Relaxed structures: R-3m PtCoO2(0001) on Im-3m Nb(100)

5 cells of PtCoO2(0001) on 3 of Nb(100), with [10-10] along [01-1]; the film is strained by −0.7% and −4.5% in the plane and +1.2% along its normal. The learned potential PET-MAD placed the film on the substrate, for up to three pairs of terminations. DFT then relaxed up to 6 Å on each side of the interface, with the rest of the substrate held and the rest of the film rigid, and the same atoms of each slab alone.

The interface (10 Co, 21 Nb, 20 O and 10 Pt atoms), relaxed in r2SCAN+rVV10:
61
Lattice="3.2942 3.2942 0 -6.5885 3.2942 0 0 0 35.84" pbc="T T F"
Nb -3.298 3.288 6.941
Nb -0.003 3.288 6.941
Nb -3.298 6.582 6.941
Nb -1.649 1.645 8.406
Nb -4.943 4.939 8.406
Nb -1.649 4.939 8.406
Nb 0.001 0.001 10.067
Nb -3.294 3.295 10.067
Nb 0.001 3.295 10.067
Nb -1.647 1.647 11.73
Nb 1.647 1.647 11.73
Nb -1.647 4.941 11.73
Nb -3.299 3.276 13.366
Nb 0.002 3.303 13.382
Nb 3.275 3.291 13.359
Nb 1.588 1.606 14.943
Nb -1.628 1.661 15.032
Nb -1.688 4.874 14.957
Nb -3.526 3.192 16.678
Nb 0.141 3.413 16.709
Nb -3.382 6.373 16.68
Pt -0.912 2.348 18.757
Pt 1.737 3.049 18.834
Pt -5.413 3.708 18.813
Pt -2.834 4.433 18.806
Pt -0.218 4.998 18.837
O -3.493 1.748 21.027
O -0.859 2.397 21.003
O 1.786 3.058 21.027
O -5.458 3.727 21.024
O -2.824 4.386 21.022
Co -0.4 0.881 22
Co -2.376 2.857 21.999
Co 0.256 3.512 21.999
Co -4.349 4.834 22.007
Co -1.716 5.495 22.007
O -1.925 1.332 23.003
O 0.711 1.994 23.006
O -3.896 3.311 23.01
O -1.263 3.968 23.005
O -3.24 5.95 23.01
Pt -1.922 1.333 25.011
Pt 0.713 1.992 25.011
Pt -3.899 3.309 25.011
Pt -1.263 3.968 25.011
Pt -3.24 5.945 25.011
O -1.919 1.333 26.98
O 0.716 1.991 26.98
O -3.895 3.309 26.98
O -1.26 3.968 26.98
O -3.237 5.944 26.98
Co -3.442 1.785 28.018
Co -0.807 2.444 28.018
Co 1.829 3.103 28.018
Co -5.419 3.762 28.018
Co -2.783 4.421 28.018
O -0.358 0.917 28.923
O -2.334 2.893 28.923
O 0.301 3.552 28.923
O -4.311 4.87 28.923
O -1.675 5.529 28.923

The strained slab of R-3m PtCoO2(0001) alone (10 Co, 20 O and 10 Pt atoms), relaxed in r2SCAN+rVV10:
40
Lattice="3.2942 3.2942 0 -6.5885 3.2942 0 0 0 24" pbc="T T F"
Pt -3.453 1.772 7.039
Pt -0.817 2.431 7.039
Pt 1.818 3.09 7.039
Pt -5.429 3.749 7.039
Pt -2.794 4.408 7.039
O -3.475 1.75 9.105
O -0.839 2.409 9.105
O 1.796 3.068 9.105
O -5.451 3.727 9.105
O -2.816 4.386 9.105
Co -0.386 0.886 10.1
Co -2.362 2.863 10.099
Co 0.273 3.522 10.1
Co -4.339 4.839 10.1
Co -1.704 5.498 10.1
O -1.91 1.34 11.105
O 0.726 1.998 11.105
O -3.886 3.316 11.105
O -1.251 3.975 11.105
O -3.227 5.951 11.105
Pt -1.909 1.338 13.114
Pt 0.726 1.996 13.114
Pt -3.886 3.314 13.114
Pt -1.25 3.973 13.114
Pt -3.227 5.95 13.114
O -1.906 1.337 15.083
O 0.729 1.996 15.083
O -3.882 3.314 15.083
O -1.247 3.973 15.083
O -3.224 5.949 15.083
Co -3.429 1.79 16.121
Co -0.794 2.449 16.121
Co 1.842 3.108 16.121
Co -5.406 3.767 16.121
Co -2.77 4.426 16.121
O -0.345 0.921 17.026
O -2.321 2.898 17.026
O 0.314 3.557 17.026
O -4.298 4.875 17.026
O -1.662 5.533 17.026

The interface (10 Co, 21 Nb, 20 O and 10 Pt atoms), relaxed in r2SCAN+rVV10:
61
Lattice="3.2942 3.2942 0 -6.5885 3.2942 0 0 0 35.84" pbc="T T F"
Nb -3.298 3.288 7.112
Nb -0.003 3.288 7.112
Nb -3.298 6.582 7.112
Nb -1.649 1.645 8.577
Nb -4.943 4.939 8.577
Nb -1.649 4.939 8.577
Nb 0.001 0.001 10.238
Nb -3.294 3.295 10.238
Nb 0.001 3.295 10.238
Nb -1.647 1.647 11.901
Nb 1.647 1.647 11.901
Nb -1.647 4.941 11.901
Nb 0.003 3.299 13.545
Nb -3.29 6.585 13.548
Nb -3.284 3.296 13.56
Nb -1.622 1.652 15.157
Nb -1.67 4.904 15.175
Nb -4.921 4.951 15.16
Nb -6.554 3.326 16.84
Nb 0.06 3.312 16.843
Nb -3.395 3.149 16.883
O -5.072 3.407 18.491
O 0.133 4.795 18.492
O -0.438 2.172 18.562
O 2.19 2.837 18.562
O -2.493 4.077 18.57
Co -0.007 0.635 19.644
Co -1.997 2.581 19.615
Co 0.655 3.268 19.645
Co -3.989 4.571 19.613
Co -1.362 5.208 19.602
O -1.527 1.083 20.618
O 1.102 1.748 20.618
O -3.539 3.03 20.59
O -0.891 3.697 20.604
O -2.873 5.678 20.604
Pt -1.544 1.074 22.619
Pt 1.091 1.734 22.619
Pt -3.532 3.039 22.607
Pt -0.894 3.702 22.613
Pt -2.87 5.677 22.612
O -1.555 1.065 24.606
O 1.08 1.724 24.606
O -3.532 3.042 24.606
O -0.896 3.7 24.606
O -2.873 5.677 24.606
Co -0.442 2.178 25.61
Co 2.193 2.837 25.61
Co -5.054 3.496 25.61
Co -2.419 4.155 25.61
Co 0.217 4.814 25.61
O 0.01 0.654 26.576
O -1.967 2.63 26.576
O 0.669 3.289 26.576
O -3.943 4.607 26.576
O -1.308 5.266 26.576
Pt 0.005 0.678 28.748
Pt -1.972 2.655 28.748
Pt 0.664 3.313 28.748
Pt -3.948 4.631 28.748
Pt -1.313 5.29 28.748

The strained slab of R-3m PtCoO2(0001) alone (10 Co, 20 O and 10 Pt atoms), relaxed in r2SCAN+rVV10:
40
Lattice="3.2942 3.2942 0 -6.5885 3.2942 0 0 0 24" pbc="T T F"
O -0.464 2.144 6.944
O 2.172 2.803 6.944
O -5.076 3.462 6.944
O -2.44 4.12 6.944
O 0.195 4.779 6.944
Co -0.013 0.617 7.858
Co -1.99 2.593 7.859
Co 0.645 3.252 7.858
Co -3.967 4.57 7.859
Co -1.331 5.229 7.859
O -1.535 1.072 8.9
O 1.1 1.731 8.9
O -3.512 3.049 8.9
O -0.876 3.707 8.9
O -2.853 5.684 8.9
Pt -1.542 1.068 10.882
Pt 1.094 1.727 10.882
Pt -3.518 3.045 10.882
Pt -0.883 3.704 10.882
Pt -2.859 5.68 10.882
O -1.545 1.065 12.888
O 1.09 1.724 12.888
O -3.522 3.042 12.888
O -0.886 3.701 12.888
O -2.863 5.677 12.888
Co -0.432 2.178 13.891
Co 2.203 2.837 13.891
Co -5.044 3.496 13.891
Co -2.408 4.155 13.891
Co 0.227 4.814 13.891
O 0.02 0.654 14.858
O -1.956 2.63 14.858
O 0.679 3.289 14.858
O -3.933 4.607 14.858
O -1.297 5.266 14.858
Pt 0.015 0.678 17.029
Pt -1.961 2.655 17.029
Pt 0.674 3.314 17.029
Pt -3.938 4.631 17.029
Pt -1.302 5.29 17.029
